Relaxed crystal structures

Cs2VF6 (Cmcm), relaxed in r2SCAN+U:
{"group": "Cmcm", "cell": {"a": 6.189, "b": 14.61, "c": 7.275}, "sites": [["Cs", "4c", 0, 0.0462, 0.25], ["Cs", "4c", 0, 0.7283, 0.25], ["V", "4c", 0, 0.3854, 0.25], ["F", "4c", 0, 0.2596, 0.25], ["F", "4c", 0, 0.5074, 0.25], ["F", "16h", 0.2183, 0.3823, 0.0707]]}

CuVF6 (P21/c), relaxed in r2SCAN+U:
{"group": "P2_1/c", "cell": {"a": 7.736, "b": 4.858, "c": 5.267, "beta": 95.98}, "sites": [["V", "2a", 0, 0, 0], ["Cu", "2b", 0.5, 0, 0], ["F", "4e", 0.2082, 0.1416, -0.0011], ["F", "4e", 0.9305, 0.1835, 0.6831], ["F", "4e", 0.5636, 0.3001, 0.8021]]}

CuVF6 (P-1), relaxed in r2SCAN+U:
{"group": "P-1", "cell": {"a": 5.216, "b": 5.491, "c": 5.374, "alpha": 53.33, "beta": 56.15, "gamma": 56.91}, "sites": [["V", "1a", 0, 0, 0], ["Cu", "1h", 0.5, 0.5, 0.5], ["F", "2i", 0.7856, 0.0877, 0.3494], ["F", "2i", 0.379, 0.7592, 0.1151], ["F", "2i", 0.1217, 0.372, 0.7468]]}

CuVF6 (P-1), relaxed in r2SCAN+U:
{"group": "P-1", "cell": {"a": 5.449, "b": 7.158, "c": 5.091, "alpha": 89.76, "beta": 85.59, "gamma": 84.55}, "sites": [["V", "1a", 0, 0, 0], ["V", "1c", 0, 0.5, 0], ["Cu", "1f", 0.5, 0, 0.5], ["Cu", "1h", 0.5, 0.5, 0.5], ["F", "2i", 0.1476, 0.067, 0.2772], ["F", "2i", -0.0009, 0.2505, 0.8651], ["F", "2i", 0.3096, 0.9379, 0.8196], ["F", "2i", 0.2788, 0.4357, 0.1478], ["F", "2i", 0.1836, 0.5681, 0.6934], ["F", "2i", 0.4907, 0.2506, 0.6103]]}

AgVF7 (P21), relaxed in r2SCAN+U:
{"group": "P2_1", "cell": {"a": 9.157, "b": 5.229, "c": 5.694, "beta": 92.26}, "sites": [["Ag", "2a", 0.4996, 0.663, 0.7496], ["V", "2a", 0.1163, 0.1235, 0.8481], ["F", "2a", 0.9823, 0.3126, 1.0425], ["F", "2a", 0.1902, 0.4099, 0.7726], ["F", "2a", 0.2316, 0.9384, 0.6881], ["F", "2a", 0.2186, 0.0867, 0.113], ["F", "2a", -0.0259, 1.1261, 0.6393], ["F", "2a", 0.4544, 0.4858, 0.0581], ["F", "2a", 0.454, 0.3416, 0.5568]]}

AgVF7 (P-1), relaxed in r2SCAN+U:
{"group": "P-1", "cell": {"a": 9.04, "b": 5.952, "c": 5.16, "alpha": 89.42, "beta": 102.4, "gamma": 84.45}, "sites": [["Ag", "1a", 0, 0, 0], ["Ag", "1g", 0, 0.5, 0.5], ["V", "2i", 0.3256, 0.298, 0.1942], ["F", "2i", -0.033, 0.2144, 0.6678], ["F", "2i", 0.0991, 0.3121, 0.239], ["F", "2i", 0.5039, 0.2719, 0.1352], ["F", "2i", 0.2365, 0.455, 0.8979], ["F", "2i", 0.363, 0.1461, 0.4939], ["F", "2i", 0.3279, 0.5485, 0.3634], ["F", "2i", 0.2628, 0.05, 0.0294]]}

AgVF7 (P21), relaxed in r2SCAN+U:
{"group": "P2_1", "cell": {"a": 9.982, "b": 4.911, "c": 5.628, "beta": 99.5}, "sites": [["Ag", "2a", -0.002, 0, 0.7443], ["V", "2a", 0.286, -0.0067, 0.206], ["F", "2a", 0.0704, 0.3354, 0.5881], ["F", "2a", 0.0868, 0.1618, 0.0898], ["F", "2a", 0.4408, 0.8493, 0.2909], ["F", "2a", 0.2096, 0.8588, 0.4426], ["F", "2a", 0.318, 0.1424, -0.0588], ["F", "2a", 0.3076, 0.302, 0.3555], ["F", "2a", 0.2005, 0.7268, 1.0249]]}

AgVF7 (C2), relaxed in r2SCAN+U:
{"group": "C2", "cell": {"a": 19.117, "b": 4.882, "c": 5.673, "beta": 98.37}, "sites": [["Ag", "4c", 0.2487, 0, 0.2446], ["V", "4c", 0.101, 0.4894, 0.3146], ["F", "4c", 0.0208, 0.3376, 0.2482], ["F", "4c", 0.0862, 0.6499, 0.5762], ["F", "4c", 0.0872, 0.7935, 0.1582], ["F", "4c", 0.14, 0.3504, 0.0772], ["F", "4c", 0.1465, 0.2256, 0.494], ["F", "4c", 0.2045, 0.662, 0.4146], ["F", "4c", 0.2133, 0.8329, 0.9175]]}
